Relaxed surfaces of Ga4GeSb2Se (I-4)

Miller indices refer to the conventional cell with roughly a = 5.9 Å, c = 11.8 Å. A slab's termination, or an adsorbate's site, needn't be the most stable one. Unless it was free, the lattice is the bulk crystal's, which may come from another functional.

A (102) slab (20 Ga, 5 Ge, 10 Sb and 5 Se atoms), relaxed in r2SCAN+rVV10 with the first 8 atoms held:
40
Lattice="5.9392 0 0 0 16.7019 0 0 0 22.8574" pbc="T T F"
Ga 1.432 0.012 11.315
Se 2.97 2.064 11.453
Ga 1.607 4.24 11.469
Ge 2.97 6.239 11.453
Ga 1.537 8.188 11.488
Sb 2.97 10.414 11.453
Ga 1.362 12.516 11.542
Sb 2.97 14.59 11.453
Sb 3.195 2.08 6.93
Ge 3.281 10.453 6.856
Sb 3.124 14.586 7.017
Se 3.038 6.265 7.286
Ga 1.884 4.149 7.747
Ga 2.042 8.542 7.747
Ga 1.957 12.333 7.734
Ga 1.764 0.024 7.763
Ga 4.317 10.499 9.137
Ga 4.453 1.907 9.291
Ga 4.516 14.667 9.284
Sb 5.849 4.16 9.414
Ga 4.328 6.317 9.449
Sb 5.921 8.394 9.356
Se 5.93 12.502 9.377
Ge 5.912 16.667 9.362
Ga 4.341 6.226 13.49
Se 5.902 8.336 13.508
Ge 5.891 12.483 13.532
Sb 5.897 16.677 13.534
Sb 0.013 4.122 13.574
Ga 4.497 10.504 13.639
Ga 4.489 14.451 13.596
Ga 4.289 2.066 13.775
Ga 1.821 12.504 15.034
Ga 1.854 8.324 15.137
Ga 1.983 0.15 15.189
Ga 1.993 3.877 15.292
Se 3.014 14.585 15.622
Sb 3.165 6.21 15.882
Sb 3.157 10.444 15.966
Ge 3.316 1.973 16.072

A (100) slab (16 Ga, 4 Ge, 8 Sb and 4 Se atoms), relaxed in r2SCAN+rVV10:
32
Lattice="5.9392 0 0 0 11.7413 0 0 0 26.0536" pbc="T T F"
Ga 2.291 10.743 7.713
Ga 4.045 0.8 7.948
Sb 5.376 6.455 8.274
Se 3.001 2.922 8.529
Ge 0.225 11.604 8.665
Sb 3.259 8.447 8.76
Ga 1.546 1.477 9.982
Ga 4.316 4.629 9.957
Ga 1.271 7.159 10.123
Ga 4.72 10.206 10.128
Sb 5.906 3.03 11.427
Ge 2.86 5.868 11.492
Sb 3.072 11.726 11.569
Se 0.067 8.771 11.697
Ga 1.526 4.493 12.934
Ga 4.27 7.289 12.918
Ga 4.639 1.418 13.135
Ga 1.443 10.364 13.119
Se 2.903 2.901 14.357
Sb 5.837 5.855 14.485
Sb 3.003 8.901 14.627
Ge 0.109 11.738 14.562
Ga 1.699 1.288 15.931
Ga 4.189 4.335 15.926
Ga 1.423 7.348 16.071
Ga 4.593 10.499 16.096
Sb 5.65 2.576 17.294
Ge 2.745 5.734 17.389
Se 5.908 8.792 17.524
Sb 3.533 0.585 17.779
Ga 4.864 6.67 18.105
Ga 0.679 4.873 18.341

A (102) slab (40 Ga, 10 Ge, 20 Sb and 10 Se atoms), relaxed in r2SCAN+rVV10 with the first 32 atoms held:
80
Lattice="11.8783 0 0 0 16.7019 0 0 0 24.718" pbc="T T F"
Ga 1.432 0.012 11.315
Ga 7.372 0.012 11.315
Se 2.97 2.064 11.453
Se 8.909 2.064 11.453
Ga 1.607 4.24 11.469
Ga 7.547 4.24 11.469
Ge 2.97 6.239 11.453
Ge 8.909 6.239 11.453
Ga 1.537 8.188 11.488
Ga 7.476 8.188 11.488
Sb 2.97 10.414 11.453
Sb 8.909 10.414 11.453
Ga 1.362 12.516 11.542
Ga 7.301 12.516 11.542
Sb 2.97 14.59 11.453
Sb 8.909 14.59 11.453
Ga 4.402 6.251 13.403
Ga 10.341 6.251 13.403
Sb 0 4.127 13.541
Sb 5.939 4.127 13.541
Se 0 8.303 13.541
Se 5.939 8.303 13.541
Ge 0 12.478 13.541
Ge 5.939 12.478 13.541
Sb 0 16.653 13.541
Sb 5.939 16.653 13.541
Ga 4.332 2.053 13.63
Ga 10.271 2.053 13.63
Ga 4.577 10.479 13.556
Ga 10.516 10.479 13.556
Ga 4.507 14.427 13.575
Ga 10.446 14.427 13.575
Ge 9.204 10.443 6.866
Ge 3.299 10.632 6.879
Sb 9.16 2.102 6.988
Sb 9.044 14.608 7.037
Sb 3.091 14.823 7.03
Se 9.013 6.267 7.325
Se 3.026 6.427 7.297
Sb 2.299 2.735 7.506
Ga 2.187 8.61 7.7
Ga 7.901 12.34 7.747
Ga 1.998 12.519 7.746
Ga 7.713 0.064 7.815
Ga 7.844 4.171 7.807
Ga 7.978 8.53 7.786
Ga 1.683 0.193 7.885
Ga 10.264 10.421 9.133
Ga 4.341 10.548 9.134
Ga 4.287 2.03 9.244
Ga 10.424 1.891 9.346
Sb 0.209 3.952 9.262
Sb 0.058 8.368 9.312
Ga 10.441 14.583 9.291
Ga 4.521 14.749 9.284
Ge 5.85 0.095 9.355
Sb 5.811 4.227 9.408
Ga 10.42 6.201 9.423
Ga 4.224 6.377 9.362
Sb 5.91 8.406 9.398
Se 11.865 12.469 9.398
Se 5.935 12.565 9.4
Ge 11.772 16.587 9.436
Ga 1.868 12.45 15.038
Ga 7.806 12.471 15.042
Ga 1.911 8.321 15.141
Ga 7.872 8.313 15.135
Ga 1.997 0.015 15.183
Ga 7.938 3.878 15.237
Ga 2.012 4.022 15.237
Ga 7.916 0.11 15.322
Se 8.98 14.558 15.647
Se 3.068 14.552 15.665
Sb 9.157 6.175 15.822
Ge 3.221 1.975 15.874
Sb 3.278 6.232 15.869
Sb 3.25 10.423 15.931
Sb 9.186 10.433 15.922
Ge 9.313 2.002 15.974
Ga 5.507 0.816 16.545

A (110) slab (12 Ga, 3 Ge, 6 Sb and 3 Se atoms), relaxed in r2SCAN+rVV10 with the first 8 atoms held:
24
Lattice="7.2181 0 0 -2.3313 6.8313 0 0 0 24.9526" pbc="T T F"
Ga 3.549 2.564 11.34
Se 3.609 0 11.463
Sb -1.166 3.416 11.463
Ga -1.168 6.06 11.587
Ga 2.603 6.035 13.513
Ge 0 0 13.563
Ga 0.015 2.419 13.613
Sb 2.443 3.416 13.563
Sb 1.535 6.716 6.958
Se -1.139 3.377 7.229
Ga -0.8 5.773 7.674
Ga 3.82 2.412 7.775
Ga 0.121 2.642 9.309
Sb 7.161 0.037 9.368
Ge 2.385 3.462 9.365
Ga 2.381 5.887 9.377
Sb 3.581 0.02 15.587
Se 6.051 3.407 15.62
Ga -1.268 5.996 15.616
Ga 3.566 2.672 15.907
Ga 0.575 2.335 17.24
Ga 2.757 5.567 17.319
Sb -2.188 6.676 18
Ge 2.652 3.287 18.126

A (112) slab (12 Ga, 3 Ge, 6 Sb and 3 Se atoms), relaxed in r2SCAN+rVV10 with the first 12 atoms held:
24
Lattice="7.2181 0 0 0 8.3992 0 0 0 24.3816" pbc="T T F"
Ga 4.759 4.15 10.41
Ga 4.615 0.05 10.612
Ga 1.168 1.976 10.637
Ga 1.226 6.423 10.556
Ge 2.331 0 11.407
Se 5.94 2.1 11.407
Sb 2.331 4.2 11.407
Sb 5.94 6.299 11.407
Ga 2.316 8.349 13.826
Ga 6.001 2.224 13.971
Ga 2.172 4.249 14.027
Ga 5.943 6.176 14.052
Sb 0.995 1.82 7.934
Ga 3.579 2.116 7.864
Ga 0.001 4.195 7.882
Ge 4.782 4.213 7.921
Sb 5.079 8.394 7.943
Ga 3.537 6.295 7.955
Se 1.087 6.376 8.005
Ge 7.115 4.21 14.842
Se 3.501 6.283 14.789
Sb 7.136 0.022 14.967
Sb 3.451 2.085 14.957
Ga 0.968 2.32 16.207
